Relaxed structures from a DFT study of a Si dangling bond (backed by three N) near the interface of Si3N4 on the polar faces of Al0.25Ga0.75N

They can include metastable forms and reference structures, such as a clean host or a free molecule. Learned potentials proposed many of the starting structures, and made any amorphous part.

A periodic cell (Al40Ga110H41N292Si100, net moment 1 μB), relaxed in HSE06:
583
Lattice="11.0371 11.4701 0 -11.9201 11.4701 0 -0.3003 -0.2072 23.7841" pbc="T T T"
H -4.183 10.317 0.019
H 7.299 10.315 0.019
N 0.04 6.633 0.532
N -1.722 12.673 0.472
N 9.757 12.673 0.472
N -0.399 18.103 0.535
N -2.305 4.411 0.676
N -2.746 15.881 0.677
N 0.751 3.525 0.834
N 2.124 8.902 0.845
N -0.915 9.683 0.827
N -7.173 11.078 0.769
N 4.306 11.077 0.768
N -4.928 13.452 0.8
N 6.55 13.452 0.801
N -8.088 14.187 0.83
N 3.39 14.186 0.83
N 0.31 14.995 0.834
N -5.83 16.498 0.763
N 5.648 16.498 0.763
N 1.683 20.372 0.846
N -1.356 21.153 0.828
N -3.173 7.374 0.919
N -6.234 8.043 0.915
N 5.245 8.043 0.915
N -3.614 18.844 0.921
N 3.1 5.808 0.963
N -4.007 10.422 1.006
N 7.472 10.422 1.006
N -10.283 11.888 0.957
N 1.195 11.888 0.957
N 2.659 17.278 0.962
Ga -3.176 13.97 1.242
Ga 8.302 13.97 1.242
Ga -1.338 7.859 1.333
Al -2.227 10.972 1.318
Al 9.252 10.971 1.319
Ga -1.779 19.33 1.334
Al 0.406 1.68 1.355
Ga -0.526 4.874 1.392
Ga -3.645 5.575 1.441
Ga 1.788 7.052 1.373
Al 0.839 10.191 1.423
Ga -5.382 11.746 1.421
Ga 6.097 11.745 1.421
Ga -8.557 12.365 1.434
Ga 2.922 12.365 1.433
Al -0.036 13.151 1.354
Ga -6.233 14.663 1.396
Ga 5.246 14.663 1.396
Ga -0.968 16.344 1.393
Ga -4.086 17.045 1.442
Ga 1.348 18.523 1.376
Al 0.398 21.661 1.423
Ga 2.579 4.096 1.456
Al 4.764 6.27 1.453
Ga -4.49 8.633 1.544
Ga 6.988 8.633 1.545
Ga -7.577 9.331 1.495
Ga 3.901 9.331 1.495
Ga 2.138 15.566 1.456
Al 4.323 17.74 1.454
N -2.251 10.939 3.235
N 9.228 10.939 3.236
N 0.358 1.758 3.271
N -2.686 2.517 3.251
N -0.515 4.848 3.306
N -1.376 7.842 3.293
N 0.861 10.077 3.33
N -0.084 13.228 3.271
N -3.128 13.987 3.251
N -0.956 16.318 3.306
N -1.818 19.312 3.294
N 0.42 21.547 3.33
N 2.575 4.055 3.403
N -3.653 5.548 3.365
N -6.652 6.33 3.374
N 4.827 6.33 3.374
N 1.732 7.114 3.37
N -7.581 9.322 3.42
N 3.898 9.322 3.42
N -5.393 11.676 3.37
N 6.085 11.676 3.369
N -8.426 12.426 3.381
N 3.053 12.426 3.381
N -6.259 14.793 3.355
N 5.22 14.793 3.355
N 2.133 15.525 3.403
N -4.094 17.018 3.365
N 1.291 18.584 3.372
N -4.53 8.614 3.452
N 6.949 8.614 3.452
Ga -2.276 4.288 3.949
Al 3.041 5.83 3.918
Ga -0.932 9.648 3.93
Ga -10.233 11.918 3.915
Ga 1.246 11.918 3.914
Ga -1.822 12.714 3.94
Ga 9.657 12.714 3.94
Ga -4.922 13.484 3.925
Ga 6.556 13.484 3.925
Ga -2.717 15.758 3.949
Al 2.6 17.3 3.918
Ga -1.373 21.118 3.931
Ga 0.803 3.522 3.963
Ga -0.033 6.609 3.991
Ga -3.148 7.342 3.977
Al -6.262 8.079 4.014
Al 5.216 8.079 4.014
Al 2.139 8.854 3.997
Ga -4.025 10.436 3.969
Ga 7.454 10.436 3.969
Ga -7.134 11.144 4.034
Ga 4.345 11.144 4.034
Ga -8.017 14.226 3.987
Ga 3.462 14.226 3.987
Ga 0.361 14.992 3.963
Al -5.831 16.526 3.974
Al 5.647 16.526 3.973
Ga -0.475 18.078 3.992
Ga -3.589 18.813 3.978
Al 1.698 20.325 3.997
N 2.999 5.843 5.846
N 2.558 17.313 5.847
N -1.381 1.227 5.893
N 0.775 3.544 5.918
N -2.226 4.3 5.899
N -0.031 6.558 5.941
N -3.143 7.36 5.913
N -6.286 8.129 5.893
N 5.193 8.129 5.893
N -9.314 8.852 5.898
N 2.165 8.851 5.898
N -0.943 9.65 5.882
N -4.055 10.455 5.92
N 7.423 10.455 5.921
N -10.226 11.931 5.889
N 1.253 11.931 5.889
N -1.823 12.697 5.893
N -4.932 13.428 5.899
N 6.547 13.428 5.899
N -8.025 14.22 5.929
N 3.454 14.22 5.929
N 0.333 15.014 5.918
N -2.668 15.77 5.899
N -5.813 16.512 5.859
N 5.666 16.512 5.859
N -0.473 18.028 5.942
N -3.585 18.83 5.913
N -1.384 21.121 5.882
N -7.109 11.129 5.985
N 4.369 11.129 5.984
Ga -2.717 2.498 6.511
Ga 2.569 4.051 6.52
Al -0.496 4.801 6.522
Ga -3.605 5.557 6.497
Ga -6.705 6.319 6.514
Ga 4.774 6.319 6.514
Al 1.722 7.093 6.489
Ga -1.365 7.873 6.533
Ga -4.502 8.644 6.504
Ga 6.976 8.644 6.504
Al -7.583 9.364 6.522
Al 3.895 9.364 6.522
Ga -10.647 10.146 6.546
Ga 0.832 10.146 6.546
Ga -2.267 10.916 6.542
Ga 9.211 10.916 6.542
Al -5.372 11.683 6.53
Al 6.107 11.683 6.53
Ga -3.158 13.968 6.511
Ga -6.251 14.728 6.531
Ga 5.227 14.728 6.531
Ga 2.128 15.521 6.52
Al -0.937 16.271 6.522
Ga -4.046 17.027 6.497
Al 1.281 18.563 6.489
Ga -1.807 19.343 6.533
Ga 0.385 1.737 6.555
Ga -8.467 12.434 6.562
Ga 3.012 12.434 6.562
Ga -0.056 13.207 6.555
N -0.487 4.789 8.418
N -3.652 5.552 8.432
N 1.726 7.094 8.38
N -4.533 8.625 8.448
N 6.945 8.625 8.448
N -7.556 9.327 8.413
N 3.922 9.328 8.412
N -5.383 11.685 8.434
N 6.096 11.685 8.435
N -0.929 16.259 8.418
N -4.093 17.022 8.432
N 1.285 18.564 8.38
N 0.417 1.699 8.526
N -2.721 2.501 8.453
N 2.611 4.007 8.48
N -6.652 6.314 8.474
N 4.826 6.314 8.473
N -1.373 7.909 8.474
N -10.633 10.189 8.519
N 0.846 10.189 8.519
N -2.267 10.913 8.494
N 9.211 10.913 8.494
N -8.497 12.47 8.524
N 2.982 12.47 8.524
N -0.025 13.169 8.526
N -3.163 13.971 8.453
N -6.289 14.753 8.489
N 5.19 14.753 8.489
N 2.17 15.477 8.481
N -1.815 19.379 8.474
Ga -2.28 4.309 9.028
Al -5.372 5.031 9.05
Ga -0.039 6.601 9.024
Ga -3.165 7.358 9.015
Al -6.256 8.088 9.027
Al 5.223 8.088 9.027
Ga -2.721 15.779 9.027
Al -5.814 16.502 9.049
Ga -0.48 18.071 9.024
Ga -3.607 18.828 9.015
Ga -1.391 1.234 9.107
Ga 0.843 3.514 9.129
Ga 3.021 5.813 9.089
Ga -9.325 8.856 9.107
Ga 2.154 8.856 9.107
Ga -4.052 10.407 9.084
Ga 7.426 10.408 9.084
Ga -7.168 11.132 9.063
Ga 4.311 11.132 9.063
Ga -1.832 12.704 9.107
Ga -4.939 13.468 9.09
Ga 6.539 13.468 9.09
Al -8.023 14.227 9.101
Al 3.456 14.227 9.101
Ga 0.402 14.984 9.129
Ga 2.58 17.284 9.089
Ga -0.919 9.692 9.189
Al -10.203 11.922 9.165
Al 1.276 11.922 9.165
Ga -1.361 21.162 9.189
N -5.351 4.998 10.944
N -0.019 6.639 10.948
N -3.137 7.379 10.924
N -6.268 8.082 10.915
N 5.21 8.082 10.915
N -5.793 16.468 10.943
N -0.46 18.109 10.948
N -3.578 18.849 10.923
N -2.283 4.311 10.951
N 2.964 5.84 11.036
N -4.049 10.409 11.047
N 7.43 10.409 11.048
N -7.213 11.045 11.003
N 4.265 11.045 11.004
N -8.018 14.234 11.001
N 3.461 14.233 11.001
N -2.725 15.781 10.951
N 2.522 17.31 11.037
N -1.411 1.293 11.051
N 0.819 3.495 11.125
N -9.302 8.804 11.076
N 2.177 8.804 11.076
N -10.234 11.92 11.088
N 1.245 11.92 11.088
N -1.852 12.763 11.05
N -4.883 13.449 11.061
N 6.596 13.449 11.061
N 0.378 14.965 11.126
N -0.922 9.752 11.209
N -1.364 21.222 11.208
Ga -0.511 4.863 11.525
Ga -0.952 16.333 11.524
Al 0.353 1.707 11.644
Al -2.693 2.577 11.576
Ga -3.618 5.617 11.581
Ga -6.697 6.269 11.557
Ga 4.782 6.269 11.556
Ga -1.382 7.897 11.602
Ga -4.497 8.593 11.564
Ga 6.982 8.593 11.563
Al -7.553 9.262 11.599
Al 3.925 9.262 11.599
Ga -5.456 11.636 11.592
Ga 6.023 11.636 11.592
Al -0.088 13.177 11.644
Al -3.134 14.047 11.575
Ga -6.252 14.697 11.627
Ga 5.227 14.697 11.627
Ga -4.06 17.088 11.579
Ga -1.823 19.367 11.601
Al 1.668 7.07 11.675
Ga -8.445 12.435 11.702
Ga 3.033 12.434 11.703
Al 1.226 18.54 11.675
Ga 2.603 4.056 11.78
Ga -2.348 11.025 11.752
Ga 9.13 11.025 11.752
Ga 2.162 15.526 11.781
Ga -10.537 10.115 11.864
Ga 0.942 10.115 11.864
H 0.237 1.507 13.223
H -0.205 12.978 13.223
H -8.212 12.589 13.285
H 3.265 12.589 13.285
N -2.537 2.944 13.383
N 6.974 8.273 13.45
N -5.825 11.493 13.425
N 5.654 11.493 13.426
N -2.978 14.414 13.381
N -0.684 5.197 13.452
N -3.403 5.765 13.495
N -6.471 6.1 13.455
N 5.008 6.1 13.453
N 1.386 7.155 13.547
N -1.494 7.81 13.494
N -4.505 8.273 13.451
N -1.125 16.668 13.452
N -3.845 17.236 13.493
N 0.944 18.625 13.547
N -1.935 19.28 13.493
N -7.427 8.685 13.553
N 4.053 8.684 13.553
N 2.947 4.278 13.658
N -6.351 14.607 13.731
N 5.128 14.607 13.733
N 2.506 15.748 13.659
N -9.909 9.831 13.814
N 1.57 9.831 13.814
N -2.901 11.474 13.807
N 8.578 11.474 13.807
H -0.019 4.533 13.876
Si -2.327 4.563 13.928
H -7.22 9.617 13.943
H 4.26 9.617 13.944
H -5.381 14.862 13.945
H 6.099 14.862 13.946
Si -2.769 16.034 13.927
H -0.461 16.003 13.875
Si -3.089 7.407 14.006
Si -5.995 7.611 14.041
Si 5.484 7.61 14.041
Si -3.531 18.878 14.005
Si -0.22 6.838 14.113
Si -0.662 18.309 14.113
Si -7.373 16.12 14.214
Si 4.106 16.12 14.216
H 0.45 2.65 14.306
Si 2.378 8.346 14.313
H 0.009 14.12 14.305
Si 1.936 19.816 14.313
H -2.162 10.982 14.358
H 9.317 10.982 14.359
Si -4.524 11.195 14.488
Si 6.955 11.193 14.49
Si -6.311 12.823 14.454
Si 5.169 12.823 14.456
Si -3.079 13.196 14.565
Si 8.4 13.195 14.567
N 0.554 3.39 15.009
N 0.112 14.86 15.009
Si 2.173 3.907 15.124
Si -10.582 10.605 15.11
Si 0.898 10.605 15.11
N -4.658 12.86 15.15
Si 1.731 15.377 15.125
N 6.822 12.859 15.152
N -10.393 12.277 15.38
N 1.086 12.277 15.38
N -0.805 10.655 15.531
N -1.247 22.125 15.531
N -2.275 4.317 15.595
N -2.719 15.786 15.593
N -3.021 7.855 15.713
N -8.552 14.216 15.707
N 2.926 14.217 15.708
N -3.461 19.326 15.71
N -1.377 1.84 15.766
N -5.796 7.657 15.752
N 5.685 7.653 15.752
N -4.894 10.182 15.787
N 6.585 10.18 15.788
N -7.261 11.948 15.769
N 4.219 11.948 15.771
N -1.819 13.31 15.764
N -0.392 6.79 15.866
N -7.223 16.308 15.946
N 4.254 16.309 15.948
N -0.834 18.261 15.866
Si -0.862 3.461 16.024
N -8.676 8.049 16.005
N 2.805 8.049 16.005
Si -1.305 14.931 16.022
Si -0.096 0.811 16.135
Si -0.537 12.282 16.134
Si -8.896 12.655 16.143
Si 2.583 12.655 16.144
H -2.438 5.107 16.202
H -2.891 16.572 16.203
N 1.942 5.255 16.253
Si -4.449 8.592 16.289
Si 7.029 8.588 16.289
N 1.498 16.726 16.254
Si -1.678 7.584 16.747
Si -7.111 7.934 16.745
Si 4.37 7.932 16.745
N -10.198 10.024 16.748
N 1.281 10.025 16.749
Si -2.12 19.057 16.745
Si -6.212 10.871 16.776
Si 5.267 10.869 16.776
Si -7.389 14.819 16.841
Si 4.088 14.819 16.843
H -5.51 13.53 16.925
H 5.969 13.531 16.925
Si 0.486 5.753 17.005
Si 0.043 17.224 17.005
Si 3.436 5.398 17.054
Si 2.992 16.869 17.055
Si -0.369 10.203 17.15
Si -0.811 21.673 17.15
Si -8.973 9.164 17.445
Si 2.506 9.164 17.444
N -7.241 9.581 17.376
N 4.239 9.579 17.375
N -0.415 4.217 17.467
N -0.86 15.689 17.464
N -6.235 13.834 17.579
N 5.244 13.835 17.58
H -4.671 6.055 17.697
N -1.184 8.919 17.787
N -9.331 12.832 17.788
N 2.148 12.833 17.788
N -1.625 20.388 17.788
N -0.147 0.318 17.859
N -2.08 6.435 17.943
N 4.049 6.707 17.95
N -0.59 11.79 17.858
N -2.53 17.909 17.94
N -4.403 8.774 18.004
N 7.079 8.77 18.004
N -5.081 11.597 18.032
N 6.399 11.595 18.032
N 3.605 18.179 17.951
N 3.494 4.011 18.061
N 3.051 15.482 18.061
H -9.892 12.098 18.19
H 1.589 12.097 18.191
N 0.599 6.751 18.438
N 0.153 18.218 18.441
H -3.185 13.618 18.523
H 8.301 13.618 18.524
Si -3.551 5.998 18.65
Si -4.116 10.366 18.729
Si 7.364 10.365 18.731
Si -4.01 17.488 18.656
Si -9.248 14.206 18.796
Si 2.23 14.207 18.797
Si -1.419 3.896 18.905
Si -1.867 15.368 18.898
N -1.83 2.214 18.977
Si -6.02 12.758 19.009
Si 5.46 12.756 19.009
N -2.278 13.687 18.975
N -3.126 4.435 19.2
Si -0.913 6.519 19.227
N -9.374 8.848 19.182
N 2.106 8.849 19.182
N -3.577 15.915 19.19
Si -1.363 17.987 19.227
Si -1.116 0.689 19.275
Si -1.561 12.162 19.273
N -2.506 10.679 19.351
N 8.974 10.677 19.353
Si -1.374 9.303 19.486
Si -1.815 20.773 19.487
Si -4.981 8.13 19.567
Si 6.498 8.122 19.564
Si 4.269 6.286 19.668
Si 3.826 17.755 19.67
N 1.3 3.036 19.825
Si 1.599 7.27 19.785
N -6.942 11.412 19.811
N 4.537 11.412 19.81
N 0.855 14.507 19.823
Si 1.154 18.74 19.785
N -0.549 4.984 19.932
N -1 16.452 19.931
N -8.108 13.769 19.98
N 3.369 13.771 19.982
N -6.503 16.383 20.029
N 4.977 16.382 20.028
N 2.559 5.866 20.124
N -3.984 6.867 20.1
N -6.588 7.931 20.118
N 4.89 7.931 20.117
N 2.114 17.336 20.122
N -4.424 18.342 20.129
N -1.585 7.78 20.169
N -4.842 9.758 20.169
N 6.638 9.753 20.169
N -5.526 13.965 20.222
N 5.952 13.961 20.224
N -2.026 19.25 20.171
Si -4.377 4.061 20.294
Si -4.824 15.538 20.292
N -0.029 9.895 20.435
Si -9.762 10.067 20.421
Si 1.717 10.067 20.421
N -9.784 11.794 20.358
N 1.695 11.794 20.358
N -0.47 21.365 20.437
Si 1.124 4.664 20.467
Si 0.677 16.133 20.464
Si -6.697 9.746 20.65
Si 4.784 9.744 20.649
Si -7.029 14.843 20.613
Si 4.45 14.843 20.612
Si -8.151 12.207 20.654
Si 3.328 12.207 20.653
Si 1.127 1.605 20.904
H -0.386 10.708 20.95
Si 0.684 13.075 20.903
N -0.491 0.94 20.997
N -0.935 12.412 20.995
H -0.827 22.177 20.953
Si -2.79 7.378 21.319
H 0.146 8.225 21.347
Si -3.221 18.857 21.334
N 0.692 7.366 21.398
N 0.252 18.837 21.401
H -0.294 19.696 21.351
N -8.34 9.894 21.515
N 3.14 9.894 21.515
Si -4.219 10.094 21.766
Si 7.262 10.099 21.766
N -4.134 4.327 22.033
N -3.548 11.749 22.019
N 7.93 11.754 22.016
N -4.574 15.8 22.031
N 0.771 4.832 22.181
N -1.937 6.033 22.212
N -3.282 8.745 22.175
N 8.21 8.759 22.183
N 0.328 16.301 22.179
N -2.374 17.505 22.219
N -5.949 10.152 22.253
N 5.531 10.153 22.252
H -4.353 12.298 22.336
H 7.124 12.305 22.328
N -7.855 12.414 22.331
N 3.624 12.413 22.331
N -7.413 15.117 22.268
N 4.064 15.117 22.268
Si -1.669 1.258 22.375
N 1.666 2.3 22.394
N -1.372 3.037 22.382
H -6.017 6.142 22.394
H 5.461 6.142 22.394
Si -2.111 12.728 22.375
N 1.223 13.77 22.393
N -1.814 14.507 22.382
Si -0.17 6.241 22.491
Si -0.608 17.712 22.496
Si -2.523 4.408 22.687
Si -2.964 15.879 22.688
Si -7.428 10.831 22.803
Si 4.051 10.831 22.802
Si -6.159 16.223 22.792
Si 5.319 16.222 22.792
Si 0.367 3.352 22.895
Si -8.501 13.885 22.894
Si 2.978 13.885 22.893
Si -0.075 14.821 22.894
H 1.892 8.684 23.61
H -1.263 9.459 23.589
H 1.45 20.153 23.611
H -1.707 20.929 23.59
H -3.526 7.33 23.694
H -6.504 7.887 23.68
H 4.975 7.887 23.68
H -3.968 18.799 23.696
